Relaxed surfaces of BeHf6N4 (Cmcm)

Miller indices refer to the conventional cell with roughly a = 3.2 Å, b = 10.8 Å, c = 16.7 Å. A slab's termination, or an adsorbate's site, needn't be the most stable one. Unless it was free, the lattice is the bulk crystal's, which may come from another functional.

A (130) slab (6 Be, 36 Hf and 24 N atoms), relaxed in RPBE:
66
Lattice="7.3373 0 0 0 16.8255 0 0 0 22.3699" pbc="T T F"
Be 1.203 4.206 7.542
Hf 3.785 4.206 7.819
Hf 6.517 2.602 7.953
Hf 6.517 5.811 7.953
N 4.385 2.069 8.131
N 4.385 6.344 8.131
N 0.006 0.675 8.503
Hf 2.237 1.449 8.538
Hf 2.237 6.964 8.538
N 0.006 7.738 8.503
Hf 5.149 0.073 8.949
Hf 5.149 8.34 8.949
N 2.93 9.046 8.904
N 2.93 16.193 8.904
Hf 0.682 9.664 9.277
N 5.866 10.472 9.293
N 5.866 14.766 9.293
Hf 0.682 15.575 9.277
Hf 3.711 10.972 9.604
Be 1.659 12.619 9.629
Hf 3.711 14.266 9.604
Hf 6.423 12.619 9.773
Be 6.524 4.206 10.027
Hf 1.712 4.206 10.062
Hf 4.433 2.71 10.422
Hf 4.433 5.703 10.422
N 2.222 2.058 10.627
N 2.222 6.355 10.627
Hf 0.001 1.502 10.761
Hf 0.001 6.911 10.761
N 5.172 0.63 11.031
N 5.172 7.783 11.031
Hf 2.944 0 11.185
Hf 2.944 8.413 11.185
N 0.715 9.043 11.339
N 0.715 16.196 11.339
Hf 5.886 9.915 11.609
Hf 5.886 15.324 11.609
N 3.665 10.471 11.743
N 3.665 14.768 11.743
Hf 1.455 11.123 11.948
Hf 1.455 14.116 11.948
Hf 4.175 12.619 12.308
Be 6.701 12.619 12.343
Hf 6.802 4.206 12.596
Be 4.229 4.206 12.741
Hf 2.176 2.559 12.766
Hf 2.176 5.853 12.766
Hf 5.206 1.251 13.093
N 0.022 2.06 13.077
N 0.022 6.353 13.077
Hf 5.206 7.162 13.093
Hf 0.739 8.486 13.421
Hf 0.739 16.753 13.421
N 2.958 0.633 13.466
N 2.958 7.78 13.466
Hf 3.651 9.862 13.832
Hf 3.651 15.377 13.832
N 5.882 9.088 13.867
N 5.882 16.15 13.867
N 1.503 10.481 14.239
N 1.503 14.757 14.239
Hf 6.708 11.015 14.417
Hf 6.708 14.224 14.417
Hf 2.103 12.619 14.551
Be 4.684 12.619 14.828

A (130) slab with O added as an adsorbate (6 Be, 36 Hf, 24 N and 1 O atoms), relaxed in RPBE with the first 36 atoms held:
67
Lattice="7.3373 0 0 0 16.8255 0 0 0 22.3699" pbc="T T F"
Be 1.203 4.206 6.292
Hf 3.785 4.206 6.569
Hf 6.517 2.602 6.703
Hf 6.517 5.811 6.703
N 4.385 2.069 6.881
N 4.385 6.344 6.881
N 0.006 0.675 7.253
Hf 2.237 1.449 7.288
Hf 2.237 6.964 7.288
N 0.006 7.738 7.253
Hf 5.149 0.073 7.699
Hf 5.149 8.34 7.699
N 2.93 9.046 7.654
N 2.93 16.193 7.654
Hf 0.682 9.664 8.027
N 5.866 10.472 8.043
N 5.866 14.766 8.043
Hf 0.682 15.575 8.027
Hf 3.711 10.972 8.354
Be 1.659 12.619 8.379
Hf 3.711 14.266 8.354
Hf 6.423 12.619 8.523
Hf 1.712 4.206 8.812
Be 6.524 4.206 8.777
Hf 4.433 2.71 9.172
Hf 4.433 5.703 9.172
N 2.222 2.058 9.377
N 2.222 6.355 9.377
Hf 0.001 1.502 9.511
Hf 0.001 6.911 9.511
N 5.172 0.63 9.781
N 5.172 7.783 9.781
Hf 2.944 0 9.935
Hf 2.944 8.413 9.935
N 0.715 9.043 10.089
N 0.715 16.196 10.089
Hf 5.883 9.906 10.358
Hf 5.883 15.332 10.358
N 3.649 10.468 10.494
N 3.649 14.77 10.493
Hf 1.429 11.13 10.716
Hf 1.429 14.108 10.715
Hf 4.148 12.619 10.955
Be 6.667 12.62 11.115
Hf 6.799 4.206 11.343
Hf 2.177 2.559 11.516
Be 4.225 4.206 11.501
Hf 2.177 5.854 11.516
Hf 5.209 1.242 11.847
N 0.022 2.058 11.829
N 0.022 6.355 11.829
Hf 5.209 7.171 11.847
N 2.953 0.625 12.208
N 2.953 7.787 12.208
Hf 0.738 8.488 12.167
Hf 0.738 16.75 12.168
N 5.887 9.096 12.624
Hf 3.675 9.883 12.582
Hf 3.674 15.355 12.582
N 5.887 16.142 12.624
N 1.525 10.469 12.941
N 1.525 14.769 12.942
Hf 6.727 11.054 13.232
Hf 6.727 14.185 13.232
Hf 2.095 12.619 13.379
Be 4.628 12.618 13.39
O 0.274 12.619 14.393

A (130) slab with O added as an adsorbate (6 Be, 36 Hf, 24 N and 1 O atoms), relaxed in RPBE with the first 36 atoms held:
67
Lattice="7.3373 0 0 0 16.8255 0 0 0 22.3699" pbc="T T F"
Be 1.203 4.206 6.292
Hf 3.785 4.206 6.569
Hf 6.517 2.602 6.703
Hf 6.517 5.811 6.703
N 4.385 2.069 6.881
N 4.385 6.344 6.881
N 0.006 0.675 7.253
Hf 2.237 1.449 7.288
Hf 2.237 6.964 7.288
N 0.006 7.738 7.253
Hf 5.149 0.073 7.699
Hf 5.149 8.34 7.699
N 2.93 9.046 7.654
N 2.93 16.193 7.654
Hf 0.682 9.664 8.027
N 5.866 10.472 8.043
N 5.866 14.766 8.043
Hf 0.682 15.575 8.027
Hf 3.711 10.972 8.354
Be 1.659 12.619 8.379
Hf 3.711 14.266 8.354
Hf 6.423 12.619 8.523
Hf 1.712 4.206 8.812
Be 6.524 4.206 8.777
Hf 4.433 2.71 9.172
Hf 4.433 5.703 9.172
N 2.222 2.058 9.377
N 2.222 6.355 9.377
Hf 0.001 1.502 9.511
Hf 0.001 6.911 9.511
N 5.172 0.63 9.781
N 5.172 7.783 9.781
Hf 2.944 0 9.935
Hf 2.944 8.413 9.935
N 0.715 9.043 10.089
N 0.715 16.196 10.089
Hf 5.887 9.915 10.354
Hf 5.887 15.324 10.353
N 3.685 10.473 10.495
N 3.685 14.766 10.496
Hf 1.482 11.119 10.678
Hf 1.482 14.12 10.678
Hf 4.214 12.619 11.108
Be 6.727 12.619 11.129
Hf 6.799 4.207 11.348
Hf 2.173 2.562 11.515
Be 4.227 4.207 11.495
Hf 2.173 5.851 11.515
Hf 5.201 1.249 11.839
N 0.015 2.055 11.829
N 0.015 6.358 11.829
Hf 5.201 7.164 11.839
N 2.942 0.631 12.219
N 2.942 7.781 12.219
Hf 0.726 8.49 12.168
Hf 0.726 16.749 12.167
N 5.876 9.096 12.612
Hf 3.622 9.858 12.588
Hf 3.622 15.381 12.589
N 5.876 16.143 12.612
N 1.454 10.481 12.977
N 1.454 14.758 12.977
Hf 6.659 11.032 13.199
Hf 2.105 12.619 13.212
Hf 6.658 14.206 13.197
Be 4.587 12.619 13.854
O 6.061 12.62 14.458
